Relaxed structures: Fm-3m HfO2(111) on Pnnm FeAs2(001)

6 cells of HfO2(111) on 2 of FeAs2(001), with [1-21] along [010]; the film is strained by −1.9% and −3.5% in the plane and +3.5% along its normal. The learned potential PET-MAD placed the film on the substrate, for up to three pairs of terminations. DFT then relaxed up to 6 Å on each side of the interface, with the rest of the substrate held and the rest of the film rigid, and the same atoms of each slab alone.

The interface (64 As, 32 Fe, 42 Hf and 84 O atoms), relaxed in r2SCAN+rVV10:
222
Lattice="0 5.9521 0 -10.4822 0 0 0 0 57.6" pbc="T T F"
As -6.957 0.884 7.179
As -1.716 0.884 7.179
As -8.764 5.07 7.177
As -3.522 5.07 7.177
Fe -7.859 2.978 7.306
Fe -2.618 2.978 7.306
Fe -10.479 0.001 8.54
Fe -5.237 0.001 8.54
As -9.552 2.15 8.525
As -4.311 2.15 8.525
As -6.167 3.803 8.525
As -0.926 3.803 8.525
As -6.927 0.822 9.995
As -1.686 0.822 9.995
Fe -7.861 2.977 10.025
Fe -2.62 2.977 10.025
As -8.791 5.133 9.996
As -3.55 5.133 9.996
Fe -10.48 0.001 11.427
Fe -5.239 0.001 11.427
As -9.543 2.162 11.418
As -4.301 2.162 11.418
As -6.179 3.789 11.417
As -0.938 3.789 11.417
As -6.926 0.818 12.85
As -1.685 0.818 12.85
Fe -7.862 2.976 12.85
Fe -2.621 2.976 12.85
As -8.797 5.134 12.85
As -3.556 5.134 12.85
Fe -5.241 0 14.282
Fe 0 0 14.282
As -9.547 2.158 14.282
As -4.306 2.158 14.282
As -6.177 3.794 14.282
As -0.936 3.794 14.282
As -6.926 0.818 15.714
As -1.685 0.818 15.714
Fe -7.862 2.976 15.714
Fe -2.621 2.976 15.714
As -8.797 5.134 15.714
As -3.556 5.134 15.714
Fe -5.241 0 17.145
Fe 0 0 17.145
As -9.547 2.158 17.145
As -4.306 2.158 17.145
As -6.177 3.794 17.145
As -0.936 3.794 17.145
As -6.926 0.818 18.577
As -1.685 0.818 18.577
Fe -7.862 2.976 18.577
Fe -2.621 2.976 18.577
As -8.797 5.134 18.577
As -3.556 5.134 18.577
Fe -5.241 0 20.009
Fe 0 0 20.009
As -9.547 2.158 20.009
As -4.306 2.158 20.009
As -6.177 3.794 20.009
As -0.936 3.794 20.009
As -6.926 0.818 21.441
As -1.685 0.818 21.441
Fe -7.862 2.976 21.441
Fe -2.621 2.976 21.441
As -8.797 5.134 21.441
As -3.556 5.134 21.441
Fe -5.241 0 22.873
Fe 0 0 22.873
As -9.547 2.158 22.873
As -4.306 2.158 22.873
As -6.177 3.794 22.873
As -0.936 3.794 22.873
As -6.916 0.815 24.335
As -1.694 0.813 24.319
Fe -7.853 2.982 24.297
Fe -2.62 2.977 24.326
As -8.798 5.141 24.309
As -3.56 5.145 24.349
Fe -5.232 0.007 25.749
Fe -0.019 0.001 25.726
As -4.302 2.138 25.713
As -9.552 2.155 25.717
As -6.149 3.81 25.679
As -0.93 3.796 25.711
Fe -7.875 2.999 27.091
Fe -2.622 2.941 27.192
As -8.802 5.171 27.181
As -6.954 0.842 27.264
As -1.649 0.787 27.252
As -3.544 5.105 27.39
As -6.194 3.798 28.357
As -0.886 3.809 28.428
As -4.348 2.066 28.466
As -9.516 2.221 28.568
Fe -10.416 5.948 28.597
Fe -5.302 5.882 28.598
O -9.724 0.068 30.428
O -6.065 0.217 30.47
O -2.39 0.172 30.594
O -4.186 2.839 30.55
O -7.626 2.988 30.826
O -0.847 2.972 30.831
Hf -4.206 5.088 30.97
Hf -9.475 2.035 31.354
Hf -0.813 4.998 31.543
Hf -5.955 2.039 31.559
Hf -2.497 2.007 31.598
Hf -7.613 4.941 31.575
O -5.774 4.162 32.115
O -9.454 4.115 32.162
O -2.683 4.122 32.196
O -4.269 0.848 32.278
O -7.795 0.934 32.254
O -0.684 0.981 32.36
O -6.008 2.085 33.634
O -2.513 2.047 33.672
O -9.445 2.079 33.678
O -7.661 4.863 33.694
O -0.775 4.864 33.708
O -4.25 4.934 34.039
Hf -7.755 1.031 34.471
Hf -4.237 0.964 34.495
Hf -0.716 1.021 34.484
Hf -9.481 3.956 34.483
Hf -2.528 3.998 34.512
Hf -5.944 3.994 34.588
O -9.467 0.029 35.203
O -6.047 0.094 35.265
O -2.431 0.082 35.256
O -4.248 2.891 35.332
O -7.729 2.956 35.323
O -0.736 2.951 35.3
O -7.731 0.972 36.752
O -4.237 0.972 36.752
O -0.743 0.972 36.752
O -9.478 3.948 36.752
O -5.984 3.948 36.752
O -2.49 3.948 36.752
Hf -7.731 2.962 37.528
Hf -4.237 2.962 37.528
Hf -0.743 2.962 37.528
Hf -9.478 5.938 37.528
Hf -5.984 5.938 37.528
Hf -2.49 5.938 37.528
O -9.478 1.977 38.303
O -5.984 1.977 38.303
O -2.49 1.977 38.303
O -7.731 4.953 38.303
O -4.237 4.953 38.303
O -0.743 4.953 38.303
O -7.731 2.956 39.763
O -4.237 2.956 39.763
O -0.743 2.956 39.763
O -9.478 5.932 39.763
O -5.984 5.932 39.763
O -2.49 5.932 39.763
Hf -9.478 1.97 40.54
Hf -5.984 1.97 40.54
Hf -2.49 1.97 40.54
Hf -7.731 4.946 40.54
Hf -4.237 4.946 40.54
Hf -0.743 4.946 40.54
O -7.731 0.985 41.315
O -4.237 0.985 41.315
O -0.743 0.985 41.315
O -9.478 3.961 41.315
O -5.984 3.961 41.315
O -2.49 3.961 41.315
O -9.478 1.964 42.775
O -5.984 1.964 42.775
O -2.49 1.964 42.775
O -7.731 4.94 42.775
O -4.237 4.94 42.775
O -0.743 4.94 42.775
Hf -7.731 0.978 43.551
Hf -4.237 0.978 43.551
Hf -0.743 0.978 43.551
Hf -9.478 3.954 43.551
Hf -5.984 3.954 43.551
Hf -2.49 3.954 43.551
O -7.731 2.969 44.326
O -4.237 2.969 44.326
O -0.743 2.969 44.326
O -9.478 5.945 44.326
O -5.984 5.945 44.326
O -2.49 5.945 44.326
O -7.73 0.957 45.796
O -4.236 0.957 45.796
O -0.742 0.957 45.796
O -9.478 3.933 45.796
O -5.983 3.933 45.796
O -2.489 3.933 45.796
Hf -7.733 2.943 46.573
Hf -4.239 2.943 46.573
Hf -0.745 2.943 46.573
Hf -9.48 5.919 46.573
Hf -5.986 5.919 46.573
Hf -2.492 5.919 46.573
O -9.478 1.957 47.355
O -5.984 1.957 47.355
O -2.49 1.957 47.355
O -7.731 4.933 47.355
O -4.237 4.933 47.355
O -0.742 4.933 47.355
O -7.729 2.921 48.77
O -4.235 2.921 48.77
O -0.741 2.921 48.77
O -9.476 5.897 48.77
O -5.982 5.897 48.77
O -2.488 5.897 48.77
Hf -9.479 1.943 49.544
Hf -5.985 1.943 49.544
Hf -2.491 1.943 49.544
Hf -7.732 4.919 49.544
Hf -4.238 4.919 49.544
Hf -0.744 4.919 49.544
O -7.728 0.94 50.396
O -4.234 0.94 50.396
O -0.74 0.94 50.396
O -9.475 3.916 50.396
O -5.981 3.916 50.396
O -2.487 3.916 50.396

The strained slab of Fm-3m HfO2(111) alone (42 Hf and 84 O atoms), relaxed in r2SCAN+rVV10:
126
Lattice="0 5.9521 0 -10.4822 0 0 0 0 33.6" pbc="T T F"
O -9.434 0.019 6.938
O -5.94 0.019 6.938
O -2.446 0.019 6.938
O -7.687 2.995 6.938
O -4.193 2.995 6.938
O -0.699 2.995 6.938
Hf -9.435 1.99 7.784
Hf -5.941 1.99 7.784
Hf -2.446 1.99 7.784
Hf -7.688 4.966 7.784
Hf -4.194 4.966 7.784
Hf -0.699 4.966 7.784
O -7.687 1.012 8.561
O -4.193 1.012 8.561
O -0.699 1.012 8.561
O -9.434 3.988 8.561
O -5.94 3.988 8.561
O -2.446 3.988 8.561
O -9.434 1.976 9.978
O -5.94 1.976 9.978
O -2.446 1.976 9.978
O -7.687 4.952 9.978
O -4.193 4.952 9.978
O -0.699 4.952 9.978
Hf -7.688 0.989 10.762
Hf -4.194 0.989 10.762
Hf -0.7 0.989 10.762
Hf -9.435 3.965 10.762
Hf -5.941 3.965 10.762
Hf -2.447 3.965 10.762
O -9.434 0 11.542
O -5.94 0 11.542
O -2.446 0 11.542
O -7.687 2.976 11.542
O -4.193 2.976 11.542
O -0.699 2.976 11.542
O -7.688 0.965 13.012
O -4.194 0.965 13.012
O -0.7 0.965 13.012
O -9.435 3.942 13.012
O -5.941 3.942 13.012
O -2.447 3.942 13.012
Hf -7.688 2.956 13.789
Hf -4.194 2.956 13.789
Hf -0.7 2.956 13.789
Hf -9.435 5.932 13.789
Hf -5.941 5.932 13.789
Hf -2.447 5.932 13.789
O -9.435 1.97 14.563
O -5.941 1.97 14.563
O -2.447 1.97 14.563
O -7.688 4.946 14.563
O -4.194 4.946 14.563
O -0.7 4.946 14.563
O -7.688 2.95 16.024
O -4.194 2.95 16.024
O -0.7 2.95 16.024
O -9.435 5.926 16.024
O -5.941 5.926 16.024
O -2.447 5.926 16.024
Hf -9.435 1.964 16.8
Hf -5.941 1.964 16.8
Hf -2.447 1.964 16.8
Hf -7.688 4.94 16.8
Hf -4.194 4.94 16.8
Hf -0.7 4.94 16.8
O -7.688 0.978 17.575
O -4.194 0.978 17.575
O -0.7 0.978 17.575
O -9.435 3.954 17.575
O -5.941 3.954 17.575
O -2.447 3.954 17.575
O -9.435 1.958 19.035
O -5.941 1.958 19.035
O -2.447 1.958 19.035
O -7.688 4.934 19.035
O -4.194 4.934 19.035
O -0.7 4.934 19.035
Hf -7.688 0.972 19.812
Hf -4.194 0.972 19.812
Hf -0.7 0.972 19.812
Hf -9.435 3.948 19.812
Hf -5.941 3.948 19.812
Hf -2.447 3.948 19.812
O -7.688 2.962 20.587
O -4.194 2.962 20.587
O -0.7 2.962 20.587
O -9.435 5.938 20.587
O -5.941 5.938 20.587
O -2.447 5.938 20.587
O -7.687 0.95 22.057
O -4.193 0.95 22.057
O -0.699 0.95 22.057
O -9.434 3.926 22.057
O -5.94 3.926 22.057
O -2.446 3.926 22.057
Hf -7.69 2.936 22.833
Hf -4.196 2.936 22.833
Hf -0.702 2.936 22.833
Hf -9.437 5.912 22.833
Hf -5.943 5.912 22.833
Hf -2.449 5.912 22.833
O -9.434 1.95 23.615
O -5.94 1.95 23.615
O -2.446 1.95 23.615
O -7.688 4.926 23.615
O -4.193 4.926 23.615
O -0.699 4.926 23.615
O -7.686 2.915 25.031
O -4.192 2.915 25.031
O -0.698 2.915 25.031
O -9.433 5.891 25.031
O -5.939 5.891 25.031
O -2.445 5.891 25.031
Hf -9.436 1.936 25.805
Hf -5.942 1.936 25.805
Hf -2.447 1.936 25.805
Hf -7.689 4.912 25.805
Hf -4.195 4.912 25.805
Hf -0.701 4.912 25.805
O -7.685 0.933 26.656
O -4.191 0.933 26.656
O -0.697 0.933 26.656
O -9.432 3.909 26.656
O -5.938 3.909 26.656
O -2.444 3.909 26.656
